Relaxed structures from a DFT study of interstitial H near the interface of amorphous HfO2 on amorphous InGa3Zn2O8

They can include metastable forms and reference structures, such as a clean host or a free molecule. Learned potentials proposed many of the starting structures, and made any amorphous part.

A periodic cell (Ga30HHf40In10O160Zn20, net moment 1 μB), relaxed in r2SCAN:
261
Lattice="11 0 0 0 11 0 0 0 25.96" pbc="T T T"
Ga 0.862 4.832 0.209
O 0.632 1.325 0.368
Ga 1.817 9.34 0.547
O 4.28 10.983 0.649
O 4.52 5.726 0.715
O 0.576 8.003 0.788
O 3.461 8.449 0.9
Zn 4.767 1.882 0.992
O 10.267 5.813 0.955
In 9.726 2.434 1.089
O 7.682 9.961 1.317
Zn 7.276 0.851 1.718
O 1.834 5.498 1.685
O 7.181 5.861 1.704
Zn 7.085 7.965 1.785
In 9.776 9.823 1.83
O 1.024 10.349 1.919
Ga 1.395 1.287 2.125
O 6.225 2.61 2.128
Zn 5.726 4.564 2.103
Ga 4.502 9.768 2.087
O 3.152 2.019 2.17
Ga 0.506 6.767 2.273
O 9.052 7.787 2.309
O 0.583 3.034 2.37
O 9.331 0.86 2.465
O 8.881 3.71 2.547
Ga 8.895 5.591 2.527
In 3.464 6.763 2.46
Zn 2.638 3.831 2.702
O 5.234 8.072 2.84
O 5.757 0.052 2.982
O 1.7 7.856 3.157
O 4.243 4.899 3.368
O 3.331 10.155 3.46
Zn 7.559 2.828 3.634
O 10.587 5.789 3.561
Zn 4.037 0.996 3.703
Ga 1.49 9.665 3.727
Ga 0.171 4.062 3.887
O 1.172 0.757 4.048
O 10.311 9.643 3.982
O 8.168 6.055 4.272
In 10.084 0.797 4.508
In 9.064 7.95 4.479
Ga 6.737 10.65 4.47
O 1.905 4.261 4.561
Ga 5.45 7.882 4.695
O 7.103 8.883 4.676
O 8.007 0.992 4.915
O 3.464 6.898 4.86
O 10.232 2.967 5.03
O 6.588 3.558 5.079
Ga 3.471 5.05 5.161
O 3.684 1.951 5.269
Ga 7.211 5.184 5.534
O 1.63 9.348 5.596
O 5.879 6.423 5.692
O 5.879 0.226 5.996
In 1.9 1.236 6.027
Ga 2.752 8.03 6.106
Zn 5.06 2.896 6.157
O 4.568 8.697 6.33
O 9.736 7.909 6.449
O 10.817 0.339 6.556
Zn 0.015 9.33 6.677
Ga 7.467 1.117 6.756
Ga 10.445 3.388 6.803
O 4.069 4.519 6.842
Ga 4.724 10.381 7.121
O 1.067 2.671 7.319
O 10.532 5.145 7.289
O 7.929 5.187 7.263
O 3.034 0.052 7.445
Zn 5.641 7.231 7.378
O 6.311 2.327 7.565
O 9.096 2.305 7.585
Ga 9.141 6.598 7.59
O 2.036 7.422 7.689
O 8.323 10.754 7.76
Ga 9.942 0.612 8.239
Zn 0.963 5.852 8.239
O 7.387 7.627 8.229
O 5.772 10.378 8.632
In 7.697 3.598 8.663
O 0.384 9.845 8.661
Ga 4.171 4.643 8.771
Ga 7.447 9.415 8.792
O 4.546 6.644 8.857
Ga 2.18 10.38 8.944
Zn 1.699 2.643 9.059
Zn 5.453 1.547 9.152
O 3.73 2.845 9.15
O 10.209 6.92 9.197
Ga 2.862 7.399 9.413
O 5.996 4.583 9.613
O 2.378 5.47 9.597
O 3.463 9.194 9.564
Ga 10.74 8.704 10.015
O 1.882 0.773 10.076
O 9.908 0.989 10.09
O 7.196 1.998 10.066
In 6.315 6.625 10.117
O 8.943 9.338 10.073
O 8.868 4.158 10.462
O 6.419 8.802 10.49
Ga 9.585 5.864 10.618
O 1.381 7.862 10.578
Ga 4.882 9.911 10.618
O 4.863 0.73 10.776
O 1.062 3.223 10.762
Ga 8.3 0.867 11.029
In 3.316 1.996 11.188
O 8.158 6.851 11.17
Zn 0.424 0.41 11.314
Ga 1.831 4.833 11.424
Zn 7.138 3.4 11.494
Ga 7.962 8.822 11.595
O 3.532 4.03 11.685
O 10.974 5.456 11.719
O 5.098 6.695 11.84
O 0.044 9.565 11.874
In 10.209 3.17 11.995
O 7.71 10.565 12.253
O 4.536 9.476 12.375
O 8.254 2.04 12.513
Ga 4.725 5.074 12.499
Ga 1.238 8.066 12.456
H 7.677 7.014 12.691
O 2.156 6.374 12.825
O 10.99 1.437 12.877
O 6.276 4.196 12.933
O 2.838 1.027 12.968
Zn 5.544 8.089 13.156
O 1.324 3.885 13.337
O 7.572 7.796 13.305
O 10.663 7.588 13.514
Zn 3.45 10.297 13.638
O 9.71 4.244 13.807
Zn 10.282 9.582 13.766
Hf 0.228 5.626 13.866
Hf 1.548 2.087 14.036
O 2.204 8.648 14.049
Hf 7.419 0.776 14.086
O 4.337 5.251 14.367
O 5.758 2.062 14.685
Hf 3.197 6.919 14.722
O 8.866 10.562 14.736
Zn 8.51 6.834 14.836
Hf 5.822 4.054 14.996
O 4.952 7.945 14.976
O 0.437 10.609 15.056
O 8.494 2.071 15.303
O 6.081 10.622 15.264
O 1.643 5.726 15.363
O 3.034 2.498 15.511
O 7.452 5.12 15.458
O 10.071 5.924 15.645
O 3.299 10.625 15.555
O 0.406 2.146 15.727
Hf 9.256 3.946 15.839
Hf 9.961 0.751 16.033
Hf 4.593 1.061 16.093
O 7.873 7.92 16.221
Hf 1.626 9.453 16.166
Hf 6.111 8.916 16.494
O 2.72 7.667 16.622
O 10.997 8.116 16.744
O 5.517 3.961 16.991
O 10.998 4.112 17.047
Hf 0.715 6.24 17.112
Hf 1.838 2.988 17.156
O 10.072 10.388 17.517
O 5.928 1.203 17.607
O 5.452 7.18 17.569
O 8.443 4.291 17.651
O 9.557 1.871 17.81
Hf 6.844 5.648 17.834
Hf 9.134 8.511 17.768
O 3.503 1.903 17.903
O 7.471 9.718 17.929
O 2.134 10.114 17.912
O 2.203 4.828 18.02
O 4.919 9.701 17.998
Hf 3.675 8.063 18.48
O 1.045 1.772 18.564
O 8.238 6.852 18.691
Hf 5.288 2.856 18.794
Hf 10.054 3.664 18.902
O 10.746 5.755 18.897
O 1.648 7.502 18.988
Hf 10.084 0.472 19.225
Hf 2.672 0.509 19.335
Hf 6.413 10.958 19.252
O 6.059 4.793 19.414
O 10.134 8.426 19.555
O 3.828 6.453 19.711
O 6.922 2.106 19.779
Hf 1.782 5.615 19.943
O 4.628 0.941 20
O 3.228 9.421 20.115
O 8.387 10.825 20.125
O 8.815 4.536 20.217
O 0.757 10.8 20.183
O 0.717 3.899 20.313
O 4.199 3.444 20.43
O 9.831 2.119 20.45
Hf 9.466 6.498 20.45
Hf 0.96 8.781 20.537
O 6.152 9.76 20.954
O 2.351 1.627 21.134
Hf 4.739 5.313 21.214
Hf 7.633 3.243 21.295
O 0.416 6.782 21.266
O 8.06 7.686 21.31
Hf 0.538 2.293 21.545
O 2.65 5.564 21.764
Hf 8.128 9.63 21.811
Hf 4.367 9.043 21.879
O 10.293 9.46 21.94
Hf 4.208 2.01 22.004
O 6.648 4.888 21.976
O 5.304 7.179 22.018
O 2.279 8.425 22.166
O 9.146 5.692 22.436
O 6.232 2.128 22.485
O 4.208 10.961 22.514
O 8.706 2.814 22.95
O 4.253 3.968 22.908
Hf 7.251 6.668 22.941
O 0.467 3.484 23.124
Hf 1.625 6.745 23.094
O 0.429 0.931 23.225
O 7.243 8.69 23.496
O 8.69 10.755 23.49
Hf 10.681 10.14 23.758
Hf 9.636 4.4 23.899
O 3.162 1.711 24.015
O 0.307 8.18 23.962
O 4.29 8.92 24.012
Hf 7.099 2.183 24.404
O 3.114 6.358 24.398
O 0.312 5.777 24.524
O 5.807 5.953 24.453
Hf 3.914 10.858 24.556
O 6.064 0.294 24.663
Hf 1.263 2.183 24.663
O 8.506 6.492 24.706
Hf 4.144 4.474 24.805
O 1.909 10.269 24.935
O 8.021 3.9 25.083
Hf 7.502 9.961 25.153
O 5.417 2.982 25.39
Hf 10.186 7.347 25.412
Hf 4.648 7.448 25.357
O 10.668 3.486 25.522
O 2.327 3.819 25.474
O 9.608 9.401 25.517
Zn 7.191 5.465 25.813
O 8.203 1.247 25.867
O 6.311 8.369 25.948

A periodic cell (Ga30HHf40In10O160Zn20, charge -1), relaxed in r2SCAN:
261
Lattice="11 0 0 0 11 0 0 0 25.96" pbc="T T T"
Ga 0.854 4.844 0.203
O 0.623 1.329 0.357
Ga 1.813 9.343 0.538
O 4.269 10.989 0.638
O 4.51 5.734 0.698
O 0.593 7.986 0.758
O 10.258 5.819 0.944
O 3.458 8.457 0.889
Zn 4.761 1.887 0.991
In 9.716 2.442 1.082
O 7.672 9.97 1.311
Zn 7.272 0.86 1.721
O 1.827 5.499 1.679
O 7.167 5.869 1.697
Zn 7.077 7.973 1.786
In 9.765 9.833 1.829
O 1.011 10.347 1.903
Ga 1.383 1.288 2.119
O 6.223 2.609 2.118
Zn 5.732 4.56 2.118
Ga 4.492 9.773 2.081
O 3.14 2.021 2.156
Ga 0.497 6.771 2.264
O 9.051 7.793 2.287
O 0.57 3.037 2.36
O 9.32 0.87 2.458
O 8.867 3.717 2.534
Ga 8.886 5.596 2.514
In 3.457 6.765 2.457
Zn 2.627 3.831 2.693
O 5.226 8.074 2.83
O 5.742 0.053 2.973
O 1.692 7.861 3.139
O 4.235 4.897 3.353
O 3.315 10.159 3.449
Zn 7.567 2.813 3.638
O 10.578 5.794 3.553
Zn 4.027 0.998 3.697
Ga 1.476 9.665 3.722
Ga 0.158 4.064 3.881
O 1.162 0.756 4.034
O 10.306 9.641 3.971
O 8.15 6.064 4.247
In 10.074 0.793 4.508
O 1.894 4.261 4.548
In 9.06 7.949 4.474
Ga 6.73 10.65 4.458
Ga 5.445 7.886 4.689
O 7.1 8.882 4.655
O 3.449 6.891 4.85
O 7.996 0.993 4.911
O 10.207 2.97 5.016
O 6.569 3.564 5.055
Ga 3.465 5.042 5.15
O 3.679 1.969 5.252
Ga 7.199 5.187 5.51
O 1.606 9.324 5.586
O 5.875 6.431 5.691
O 5.875 0.212 5.991
In 1.896 1.249 6.014
Ga 2.743 8.022 6.102
Zn 5.059 2.897 6.152
O 4.558 8.688 6.321
O 9.702 7.911 6.459
O 10.813 0.331 6.556
Zn 10.998 9.318 6.679
Ga 7.454 1.1 6.76
Ga 10.414 3.383 6.793
O 4.064 4.524 6.834
Ga 4.725 10.369 7.119
O 7.923 5.181 7.231
O 1.059 2.703 7.292
O 10.518 5.148 7.268
O 3.023 0.023 7.406
Zn 5.628 7.23 7.382
O 6.293 2.308 7.566
O 9.069 2.288 7.567
Ga 9.126 6.583 7.593
O 2.013 7.423 7.692
O 8.3 10.734 7.795
Ga 9.922 0.607 8.222
Zn 1.005 5.798 8.153
O 7.365 7.603 8.286
In 7.67 3.609 8.638
O 5.744 10.343 8.647
O 0.351 9.813 8.679
Ga 4.199 4.658 8.758
Ga 7.431 9.401 8.834
O 4.511 6.663 8.862
Ga 2.164 10.343 8.892
Zn 1.734 2.647 9.015
Zn 5.411 1.57 9.167
O 3.744 2.871 9.154
O 10.142 6.893 9.229
Ga 2.816 7.389 9.433
O 6.006 4.637 9.592
O 2.36 5.455 9.584
O 3.413 9.174 9.606
O 1.912 0.778 9.977
Ga 10.712 8.655 10.026
O 9.856 0.975 10.076
O 7.097 2.127 10.113
In 6.277 6.672 10.133
O 8.922 9.251 10.176
O 8.99 4.033 10.372
O 6.436 8.824 10.527
Ga 9.651 5.741 10.592
O 1.319 7.812 10.62
Ga 4.847 9.901 10.635
O 4.807 0.717 10.764
O 1.168 3.139 10.797
Ga 8.253 1.06 11.019
Zn 0.452 0.442 11.143
In 3.284 2.009 11.202
O 8.066 6.374 11.293
Ga 1.872 4.829 11.387
Zn 7.254 3.607 11.521
O 3.551 4.041 11.712
O 0.022 5.331 11.717
Ga 7.893 9.108 11.711
O 5.096 6.697 11.87
O 0.087 9.616 11.885
In 10.304 3.139 12.046
H 7.976 6.831 12.19
O 7.574 10.827 12.25
O 4.583 9.416 12.393
O 8.34 2.182 12.533
Ga 4.753 5.074 12.526
Ga 1.161 8.071 12.501
O 2.134 6.355 12.848
O 0.009 1.302 12.858
O 2.853 0.971 12.963
O 6.272 4.17 13.01
O 7.695 8.015 13.147
Zn 5.702 8.061 13.17
O 1.308 3.737 13.39
O 10.626 7.43 13.43
Zn 10.404 10.438 13.489
Zn 3.504 10.251 13.632
O 9.731 4.229 13.832
Hf 0.288 5.534 13.887
Hf 7.409 0.925 14.121
Hf 1.594 1.959 14.126
O 2.143 8.659 14.063
O 4.302 5.275 14.38
Zn 9.048 7.58 14.572
O 5.727 2.08 14.74
Hf 3.2 6.959 14.71
O 8.911 10.735 14.708
O 4.968 7.97 14.954
Hf 5.74 4.073 15.062
O 0.516 10.784 15.087
O 6.137 10.66 15.282
O 8.484 2.196 15.368
O 1.685 5.715 15.386
O 3.057 2.486 15.526
O 3.317 10.613 15.534
O 7.321 5.135 15.618
O 10.093 6.002 15.635
O 0.442 2.171 15.8
Hf 9.131 4.161 15.816
Hf 9.943 0.873 16.118
Hf 4.6 1.028 16.135
O 7.99 8.04 16.075
Hf 1.599 9.485 16.158
Hf 6.162 8.913 16.439
O 2.741 7.711 16.607
O 0.014 8.15 16.712
O 10.959 4.141 17.046
O 5.414 3.964 17.05
Hf 0.697 6.242 17.095
Hf 1.834 3.012 17.172
O 5.498 7.205 17.549
O 10.079 10.414 17.516
O 5.949 1.219 17.629
O 8.431 4.28 17.723
Hf 9.137 8.524 17.747
Hf 6.833 5.626 17.828
O 3.496 1.893 17.91
O 9.523 1.854 17.898
O 4.928 9.732 17.935
O 7.472 9.692 17.945
O 2.135 10.147 17.898
O 2.188 4.851 18.021
Hf 3.697 8.088 18.451
O 1.04 1.819 18.592
O 8.244 6.865 18.639
Hf 5.276 2.853 18.824
Hf 10.056 3.665 18.899
O 10.75 5.784 18.899
O 1.66 7.529 18.977
Hf 6.406 10.957 19.248
Hf 10.07 0.443 19.273
Hf 2.667 0.524 19.339
O 6.068 4.777 19.445
O 10.14 8.457 19.541
O 3.843 6.468 19.686
O 6.919 2.103 19.802
Hf 1.782 5.64 19.931
O 4.625 0.946 20.004
O 3.245 9.431 20.095
O 8.362 10.827 20.135
O 8.84 4.545 20.245
O 0.774 10.803 20.186
O 0.718 3.93 20.323
O 4.172 3.454 20.439
Hf 9.467 6.513 20.439
O 9.84 2.111 20.476
Hf 0.971 8.787 20.522
O 6.14 9.761 20.953
O 2.351 1.634 21.142
Hf 4.739 5.327 21.205
Hf 7.627 3.261 21.292
O 0.411 6.804 21.257
O 8.048 7.693 21.291
Hf 0.544 2.324 21.544
O 2.653 5.596 21.752
Hf 8.117 9.632 21.816
Hf 4.362 9.051 21.874
O 10.277 9.485 21.927
Hf 4.2 2.024 22.017
O 6.644 4.9 21.987
O 5.301 7.189 22.012
O 2.276 8.442 22.157
O 9.151 5.723 22.438
O 6.223 2.143 22.488
O 4.201 10.97 22.51
O 4.243 3.986 22.907
Hf 7.251 6.676 22.939
O 8.693 2.838 22.953
O 0.46 3.506 23.127
Hf 1.619 6.76 23.09
O 0.42 0.948 23.221
O 7.249 8.693 23.497
O 8.681 10.767 23.487
Hf 10.672 10.155 23.749
Hf 9.625 4.42 23.905
O 0.288 8.19 23.942
O 3.155 1.72 24.012
O 4.287 8.928 24.005
Hf 7.092 2.193 24.402
O 5.804 5.965 24.445
O 3.108 6.374 24.388
O 0.308 5.792 24.519
Hf 3.903 10.863 24.552
O 6.054 0.301 24.653
Hf 1.254 2.196 24.66
O 8.503 6.481 24.706
Hf 4.138 4.488 24.808
O 1.9 10.27 24.921
O 8.019 3.9 25.097
Hf 7.496 9.979 25.156
O 5.409 2.991 25.381
Hf 10.178 7.361 25.406
Hf 4.646 7.458 25.355
O 10.662 3.495 25.517
O 2.32 3.831 25.465
O 9.605 9.41 25.509
Zn 7.176 5.466 25.811
O 8.196 1.24 25.852
O 6.31 8.379 25.939

A periodic cell (Ga30HHf40In10O160Zn20, net moment 1 μB), relaxed in r2SCAN:
261
Lattice="11 0 0 0 11 0 0 0 25.96" pbc="T T T"
O 6.262 8.398 0.009
Ga 0.864 4.842 0.178
O 0.637 1.342 0.401
Ga 1.794 9.375 0.567
O 4.504 5.739 0.742
O 4.283 10.992 0.672
O 10.271 5.847 0.943
O 0.455 8.124 0.86
O 3.425 8.459 0.917
Zn 4.774 1.89 0.995
In 9.748 2.443 1.107
O 7.707 9.963 1.3
Zn 7.293 0.851 1.705
O 1.818 5.524 1.666
O 7.174 5.862 1.701
Zn 7.073 7.98 1.782
In 9.786 9.797 1.836
O 1.046 10.386 1.97
Ga 1.406 1.303 2.149
O 6.223 2.628 2.142
Zn 5.698 4.58 2.066
Ga 4.492 9.779 2.101
O 3.159 2.034 2.192
Ga 0.496 6.788 2.266
O 0.589 3.044 2.401
O 9.005 7.783 2.374
O 9.341 0.858 2.483
Ga 8.883 5.636 2.539
In 3.458 6.77 2.466
O 8.909 3.742 2.566
Zn 2.614 3.85 2.701
O 5.227 8.088 2.858
O 5.774 0.062 2.981
O 1.701 7.867 3.156
O 4.228 4.894 3.372
O 3.346 10.172 3.502
Zn 7.54 2.902 3.622
O 10.584 5.819 3.566
Zn 4.059 1.02 3.717
Ga 1.503 9.672 3.749
Ga 0.141 4.085 3.893
O 10.287 9.646 4.015
O 1.162 0.78 4.091
O 8.167 6.058 4.304
In 10.073 0.807 4.522
In 9.053 7.949 4.54
Ga 6.735 10.658 4.476
O 1.878 4.284 4.577
Ga 5.439 7.894 4.714
O 7.091 8.894 4.711
O 3.467 6.901 4.85
O 8.009 0.981 4.951
O 10.213 3.005 5.063
O 6.604 3.582 5.109
Ga 3.462 5.051 5.158
O 3.684 2.006 5.266
Ga 7.208 5.215 5.576
O 1.589 9.309 5.604
O 5.873 6.449 5.726
O 5.837 0.249 5.974
In 1.887 1.335 6.021
Ga 2.732 8.012 6.098
Zn 5.055 2.94 6.177
O 4.532 8.709 6.33
O 9.73 7.887 6.523
O 10.82 0.366 6.587
Zn 10.984 9.337 6.69
Ga 7.428 1.122 6.767
Ga 10.389 3.441 6.836
O 4.044 4.554 6.85
Ga 4.667 10.406 7.095
O 1.048 2.765 7.306
O 7.921 5.226 7.301
O 2.961 0.062 7.399
O 10.482 5.173 7.448
Zn 5.6 7.251 7.415
O 6.301 2.345 7.564
O 9.076 2.331 7.608
Ga 9.085 6.653 7.748
O 2.025 7.355 7.662
O 8.298 10.783 7.787
Ga 9.919 0.631 8.241
Zn 1.073 5.707 8.175
O 7.364 7.711 8.196
O 5.73 10.432 8.586
In 7.668 3.635 8.68
O 0.294 9.811 8.681
Ga 4.165 4.649 8.808
Ga 7.384 9.468 8.822
O 4.553 6.673 8.912
Ga 2.102 10.362 8.896
Zn 1.7 2.62 9.031
Zn 5.413 1.556 9.14
O 3.711 2.831 9.091
Ga 2.836 7.395 9.4
O 9.895 6.979 9.495
O 3.417 9.198 9.461
O 5.949 4.572 9.583
O 2.395 5.451 9.577
O 1.845 0.752 10.028
O 9.921 1.031 10.079
O 7.133 2.055 10.066
In 6.387 6.619 10.143
Ga 10.648 8.699 10.088
O 8.836 9.419 10.188
O 8.819 4.149 10.479
O 1.354 7.861 10.545
O 6.357 8.85 10.453
Ga 4.774 9.907 10.599
O 4.766 0.717 10.724
O 1.188 3.175 10.779
Ga 9.37 5.862 10.939
Ga 8.31 1.014 11
In 3.273 2.034 11.164
Zn 0.438 0.402 11.315
Zn 7.146 3.41 11.526
Ga 1.89 4.833 11.456
O 3.644 4.081 11.568
O 10.996 5.343 11.705
Ga 7.762 9.16 11.688
O 5.186 6.701 11.853
O 0.031 9.564 11.85
In 10.305 3.15 11.993
O 7.418 10.897 12.175
O 4.377 9.373 12.307
Ga 1.262 8.068 12.434
O 8.408 2.154 12.498
Ga 4.782 5.089 12.502
O 8.609 5.963 12.696
H 7.803 5.418 12.798
O 2.175 6.399 12.772
O 0.151 1.438 12.883
O 2.967 1.097 12.995
O 6.326 4.213 12.993
Zn 5.614 8.137 13.131
O 7.549 8.337 13.243
O 1.525 3.933 13.301
O 10.687 7.583 13.488
Zn 3.451 10.303 13.623
Zn 10.273 9.561 13.745
Hf 0.235 5.578 13.851
O 10.028 3.959 13.966
O 2.195 8.654 14.036
Hf 7.428 0.84 14.098
Hf 1.677 2.148 14.052
O 4.302 5.265 14.328
Zn 8.652 7.151 14.398
O 8.89 10.627 14.649
O 5.778 2.061 14.702
Hf 3.204 6.951 14.687
O 4.962 7.952 14.935
O 0.398 10.496 15.045
Hf 5.681 4.021 15.079
O 8.537 2.087 15.334
O 1.649 5.743 15.323
O 6.106 10.629 15.258
O 3.197 2.602 15.519
O 3.265 10.658 15.527
O 7.335 5.029 15.559
O 10.031 5.938 15.583
O 0.653 1.948 15.799
Hf 9.155 4.04 15.817
Hf 10.014 0.755 16.007
Hf 4.623 1.013 16.102
O 7.965 7.891 16.064
Hf 1.625 9.428 16.166
Hf 6.181 8.858 16.409
O 2.776 7.675 16.597
O 0.037 8.063 16.74
O 10.986 4.045 16.984
O 5.439 3.947 17.065
Hf 0.678 6.16 17.06
Hf 1.894 2.948 17.171
O 5.515 7.157 17.533
O 10.069 10.348 17.47
O 5.974 1.19 17.605
O 8.459 4.232 17.729
Hf 9.155 8.446 17.691
O 9.615 1.809 17.815
Hf 6.86 5.584 17.82
O 3.524 1.823 17.889
O 7.494 9.639 17.887
O 4.949 9.685 17.917
O 2.132 10.102 17.913
O 2.187 4.814 17.992
Hf 3.722 8.041 18.443
O 1.092 1.799 18.636
O 8.26 6.814 18.652
Hf 5.304 2.806 18.825
Hf 10.092 3.61 18.884
O 10.765 5.717 18.882
O 1.689 7.489 18.989
Hf 10.087 0.403 19.207
Hf 6.423 10.897 19.195
Hf 2.69 0.477 19.336
O 6.12 4.726 19.453
O 10.148 8.401 19.516
O 3.869 6.402 19.656
O 6.944 2.068 19.794
Hf 1.8 5.599 19.915
O 4.653 0.917 19.993
O 3.282 9.396 20.09
O 8.377 10.778 20.085
O 0.77 10.767 20.183
O 0.746 3.889 20.339
O 8.895 4.503 20.272
O 9.865 2.06 20.429
O 4.188 3.421 20.431
Hf 9.474 6.484 20.434
Hf 0.971 8.75 20.492
O 6.143 9.721 20.906
O 2.381 1.564 21.159
Hf 4.754 5.301 21.191
Hf 7.626 3.249 21.27
O 0.416 6.767 21.255
O 8.056 7.662 21.303
Hf 0.569 2.252 21.508
O 2.674 5.586 21.742
Hf 8.103 9.613 21.782
Hf 4.38 9.034 21.869
O 10.26 9.432 21.923
Hf 4.224 1.992 22.007
O 6.653 4.89 21.994
O 5.291 7.164 22.01
O 2.285 8.428 22.138
O 6.238 2.134 22.501
O 9.147 5.722 22.498
O 4.258 10.95 22.532
O 8.723 2.779 22.912
O 4.248 3.958 22.904
Hf 7.238 6.673 22.95
O 0.5 3.44 23.114
Hf 1.637 6.756 23.069
O 0.426 0.914 23.229
O 7.148 8.718 23.451
O 8.658 10.748 23.465
Hf 10.649 10.135 23.723
Hf 9.692 4.333 23.828
O 3.182 1.702 24.024
O 0.354 8.203 23.976
O 4.255 8.909 24.021
Hf 7.112 2.208 24.402
O 3.095 6.344 24.408
O 0.306 5.78 24.5
O 5.784 5.961 24.471
Hf 3.935 10.851 24.568
O 6.084 0.313 24.705
Hf 1.28 2.149 24.668
Hf 4.142 4.472 24.787
O 8.431 6.693 24.754
O 8.028 3.972 24.989
O 1.926 10.316 24.972
Hf 7.492 9.929 25.124
O 5.432 3.004 25.408
Hf 4.618 7.447 25.366
Hf 10.189 7.353 25.383
O 10.672 3.489 25.52
O 2.329 3.809 25.474
O 9.592 9.419 25.479
Zn 7.223 5.505 25.799
O 8.221 1.331 25.895
